Relaxed surfaces of Ni2MgGe (Fm-3m)

Miller indices refer to the conventional cell with roughly a = 5.8 Å. A slab's termination, or an adsorbate's site, needn't be the most stable one. Unless it was free, the lattice is the bulk crystal's, which may come from another functional.

A (110) slab (5 Ge, 5 Mg and 10 Ni atoms), relaxed in RPBE:
20
Lattice="4.2245 0 0 0 5.9744 0 0 0 22.769" pbc="T T F"
Mg 0 0 6.805
Ge 0 2.987 7.171
Ni 2.112 1.645 7.318
Ni 2.112 4.329 7.318
Ge 2.112 0 9.168
Ni 0 1.423 9.2
Ni 0 4.551 9.2
Mg 2.112 2.987 9.414
Mg 0 0 11.385
Ni 2.112 1.404 11.385
Ge 0 2.987 11.385
Ni 2.112 4.571 11.385
Mg 2.112 2.987 13.355
Ge 2.112 0 13.601
Ni 0 1.423 13.569
Ni 0 4.551 13.569
Ni 2.112 1.645 15.451
Ni 2.112 4.329 15.451
Ge 0 2.987 15.598
Mg 0 0 15.964

A (110) slab with H added as an adsorbate (10 Ge, 1 H, 10 Mg and 20 Ni atoms), relaxed in RPBE with the first 24 atoms held:
41
Lattice="4.2245 5.9744 0 -4.2245 5.9744 0 0 0 22.769" pbc="T T F"
Mg 0 0 5.555
Mg 0 5.974 5.555
Ge 0 2.987 5.921
Ge 0 8.962 5.921
Ni -2.112 4.329 6.068
Ni 2.112 4.329 6.068
Ni -2.112 7.62 6.068
Ni 2.112 7.62 6.068
Ni 0 1.423 7.95
Ni 0 4.551 7.95
Ge -2.112 5.974 7.918
Ge 2.112 5.974 7.918
Ni 0 7.397 7.95
Ni 0 10.526 7.95
Mg -2.112 2.987 8.164
Mg 2.112 2.987 8.164
Mg 0 0 10.135
Ge 0 2.987 10.135
Ni -2.112 4.571 10.135
Ni 2.112 4.571 10.135
Mg 0 5.974 10.135
Ni -2.112 7.378 10.135
Ni 2.112 7.378 10.135
Ge 0 8.962 10.135
Mg -2.112 3.038 12.131
Mg -2.112 8.911 12.131
Ge -2.112 5.974 12.237
Ni -0.029 1.412 12.345
Ni 0.029 4.562 12.345
Ni 0.029 7.386 12.345
Ni -0.029 10.537 12.345
Ge 2.112 5.974 12.421
Ni 2.112 4.176 14.236
Ni 2.112 7.772 14.236
Ni -2.112 4.554 14.257
Ni -2.112 7.394 14.257
Ge 0 2.987 14.361
Ge 0 8.962 14.361
Mg 0.147 5.974 14.738
Mg 4.077 5.974 14.738
H -2.112 5.974 15.215

A (110) slab with N added as an adsorbate (10 Ge, 10 Mg, 1 N and 20 Ni atoms), relaxed in RPBE with the first 24 atoms held:
41
Lattice="4.2245 5.9744 0 -4.2245 5.9744 0 0 0 22.769" pbc="T T F"
Mg 0 0 5.555
Mg 0 5.974 5.555
Ge 0 2.987 5.921
Ge 0 8.962 5.921
Ni -2.112 4.329 6.068
Ni 2.112 4.329 6.068
Ni -2.112 7.62 6.068
Ni 2.112 7.62 6.068
Ni 0 1.423 7.95
Ni 0 4.551 7.95
Ge -2.112 5.974 7.918
Ge 2.112 5.974 7.918
Ni 0 7.397 7.95
Ni 0 10.526 7.95
Mg -2.112 2.987 8.164
Mg 2.112 2.987 8.164
Mg 0 0 10.135
Ge 0 2.987 10.135
Ni -2.112 4.571 10.135
Ni 2.112 4.571 10.135
Mg 0 5.974 10.135
Ni -2.112 7.378 10.135
Ni 2.112 7.378 10.135
Ge 0 8.962 10.135
Mg -2.112 3.014 12.153
Mg -2.112 8.935 12.153
Ni 0.005 1.387 12.344
Ni -0.005 4.588 12.344
Ge -2.112 5.974 12.276
Ge 2.112 5.974 12.308
Ni -0.005 7.361 12.344
Ni 0.005 10.562 12.344
Ni 2.112 4.394 14.197
Ni 2.112 7.555 14.197
Ge 0 2.987 14.33
Ge 0 8.962 14.33
Ni -2.112 4.241 14.461
Ni -2.112 7.708 14.461
Mg -4.221 5.974 14.799
Mg -0.004 5.974 14.799
N -2.112 5.974 15.064
